Relaxed surfaces of PdS (P42/m)

Miller indices refer to the conventional cell with roughly a = 6.5 Å, c = 6.6 Å. A slab's termination, or an adsorbate's site, needn't be the most stable one. Unless it was free, the lattice is the bulk crystal's, which may come from another functional.

A (121) slab with CO added as an adsorbate (1 C, 1 O, 32 Pd and 32 S atoms), relaxed in r2SCAN with the first 32 atoms held:
66
Lattice="9.2707 0 0 0.2271 11.3055 0 0 0 24.47" pbc="T T F"
S 5.092 8.155 5.976
S 8.981 2.704 6.194
S 2.632 10.289 6.529
Pd 1.168 0.965 6.648
Pd 3.6 6.651 6.772
S 6.917 5.292 6.877
Pd 7.145 7.646 6.946
Pd 6.973 1.934 7.017
Pd 4.952 10.21 7.044
S 7.324 9.998 7.101
Pd 9.216 4.842 7.162
S 2.265 4.764 7.418
Pd 1.429 8.627 7.574
Pd 3.5 2.845 7.827
S 4.992 1.081 7.907
S 9.079 7.015 8.074
S 0.354 0.617 8.71
S 4.501 6.596 8.821
Pd 5.981 4.809 8.974
S 7.208 2.816 9.095
Pd 8.258 10.301 9.23
Pd 0.223 2.774 9.599
Pd 2.525 5.716 9.597
S 2.382 9.072 9.601
Pd 2.356 0.068 9.722
Pd 4.718 8.737 9.675
S 2.538 2.374 9.845
Pd 5.916 1.092 10.08
S 6.984 8.626 10.213
Pd 8.304 6.678 10.286
S 0.549 4.902 10.527
S 4.571 10.812 10.78
S 5.152 4.38 11.193
S 9.177 10.298 11.44
Pd 1.424 8.523 11.682
S 2.741 6.574 11.751
Pd 3.572 2.794 11.902
S 6.957 1.516 12.125
Pd 7.14 3.821 12.252
Pd 5.006 6.462 12.287
Pd 9.269 1.124 12.369
S 7.343 6.122 12.367
Pd 7.201 9.481 12.37
Pd 1.471 4.902 12.74
S 2.277 1.095 12.923
Pd 3.745 10.399 12.998
S 5.219 8.607 13.139
S 9.149 3.276 13.266
S 0.651 8.183 13.888
Pd 5.999 1.029 14.142
S 4.502 2.795 14.074
Pd 8.307 6.567 14.392
S 7.468 10.428 14.549
Pd 0.512 10.35 14.811
Pd 4.787 4.993 14.913
S 2.422 5.239 14.854
Pd 2.591 7.569 15.013
Pd 2.562 1.891 15.125
S 2.816 9.92 15.096
Pd 6.138 8.541 15.18
Pd 8.333 2.926 15.321
S 7.106 4.908 15.442
S 0.428 1.137 15.854
S 4.646 7.046 15.98
C 2.885 2.517 16.9
O 3.05 2.848 17.97

A (121) slab (32 Pd and 32 S atoms), relaxed in HSE06+D4 with the first 32 atoms held:
64
Lattice="9.2707 0 0 0.2271 11.3055 0 0 0 24.47" pbc="T T F"
S 5.092 8.155 5.976
S 8.981 2.704 6.194
S 2.632 10.289 6.529
Pd 1.168 0.965 6.648
Pd 3.6 6.651 6.772
S 6.917 5.292 6.877
Pd 7.145 7.646 6.946
Pd 6.973 1.934 7.017
Pd 4.952 10.21 7.044
S 7.324 9.998 7.101
Pd 9.216 4.842 7.162
S 2.265 4.764 7.418
Pd 1.429 8.627 7.574
Pd 3.5 2.845 7.827
S 4.992 1.081 7.907
S 9.079 7.015 8.074
S 0.354 0.617 8.71
S 4.501 6.596 8.821
Pd 5.981 4.809 8.974
S 7.208 2.816 9.095
Pd 8.258 10.301 9.23
Pd 0.223 2.774 9.599
Pd 2.525 5.716 9.597
S 2.382 9.072 9.601
Pd 2.356 0.068 9.722
Pd 4.718 8.737 9.675
S 2.538 2.374 9.845
Pd 5.916 1.092 10.08
S 6.984 8.626 10.213
Pd 8.304 6.678 10.286
S 0.549 4.902 10.527
S 4.571 10.812 10.78
S 5.154 4.378 11.179
S 9.153 10.269 11.442
S 2.709 6.57 11.738
Pd 1.402 8.509 11.674
Pd 3.639 2.722 11.882
S 6.941 1.496 12.146
Pd 4.979 6.509 12.214
Pd 7.131 3.816 12.262
Pd 7.196 9.459 12.349
Pd 9.261 1.074 12.431
S 7.327 6.12 12.371
Pd 1.41 4.934 12.765
S 2.295 1.049 12.935
Pd 3.754 10.385 13.015
S 5.221 8.61 13.138
S 9.123 3.256 13.306
S 0.625 8.131 13.876
S 4.503 2.731 14.079
Pd 5.996 0.981 14.156
Pd 8.259 6.547 14.4
S 7.455 10.358 14.514
S 2.402 5.158 14.88
Pd 0.5 10.238 14.869
Pd 2.533 1.892 14.998
Pd 4.759 4.873 15.009
Pd 2.568 7.492 14.987
S 2.796 9.834 15.074
Pd 6.069 8.523 15.194
Pd 8.374 2.911 15.38
S 7.098 4.879 15.459
S 0.524 1.12 15.79
S 4.606 6.98 15.942

A (121) slab with CO added as an adsorbate (1 C, 1 O, 32 Pd and 32 S atoms), relaxed in HSE06+D4 with the first 32 atoms held:
66
Lattice="9.2707 0 0 0.2271 11.3055 0 0 0 24.47" pbc="T T F"
S 5.092 8.155 5.976
S 8.981 2.704 6.194
S 2.632 10.289 6.529
Pd 1.168 0.965 6.648
Pd 3.6 6.651 6.772
S 6.917 5.292 6.877
Pd 7.145 7.646 6.946
Pd 6.973 1.934 7.017
Pd 4.952 10.21 7.044
S 7.324 9.998 7.101
Pd 9.216 4.842 7.162
S 2.265 4.764 7.418
Pd 1.429 8.627 7.574
Pd 3.5 2.845 7.827
S 4.992 1.081 7.907
S 9.079 7.015 8.074
S 0.354 0.617 8.71
S 4.501 6.596 8.821
Pd 5.981 4.809 8.974
S 7.208 2.816 9.095
Pd 8.258 10.301 9.23
Pd 0.223 2.774 9.599
Pd 2.525 5.716 9.597
S 2.382 9.072 9.601
Pd 2.356 0.068 9.722
Pd 4.718 8.737 9.675
S 2.538 2.374 9.845
Pd 5.916 1.092 10.08
S 6.984 8.626 10.213
Pd 8.304 6.678 10.286
S 0.549 4.902 10.527
S 4.571 10.812 10.78
S 5.152 4.367 11.182
S 9.155 10.268 11.44
S 2.713 6.569 11.734
Pd 1.404 8.507 11.671
Pd 3.633 2.705 11.894
S 6.941 1.491 12.147
Pd 4.981 6.508 12.208
Pd 7.131 3.81 12.263
Pd 7.197 9.457 12.347
Pd 9.258 1.071 12.431
S 7.33 6.114 12.369
Pd 1.423 4.929 12.764
S 2.287 1.056 12.948
Pd 3.754 10.389 13.009
S 5.22 8.613 13.129
S 9.129 3.247 13.309
S 0.629 8.125 13.871
S 4.504 2.718 14.083
Pd 6.002 0.97 14.16
Pd 8.274 6.533 14.395
S 7.46 10.356 14.51
S 2.426 5.18 14.869
Pd 0.502 10.232 14.871
Pd 4.776 4.874 15
Pd 2.578 7.498 14.983
Pd 2.572 1.824 15.118
S 2.802 9.837 15.072
Pd 6.066 8.531 15.185
Pd 8.374 2.9 15.376
S 7.112 4.868 15.458
S 0.457 1.073 15.849
S 4.616 6.979 15.935
C 2.879 2.475 16.892
O 3.042 2.845 17.941
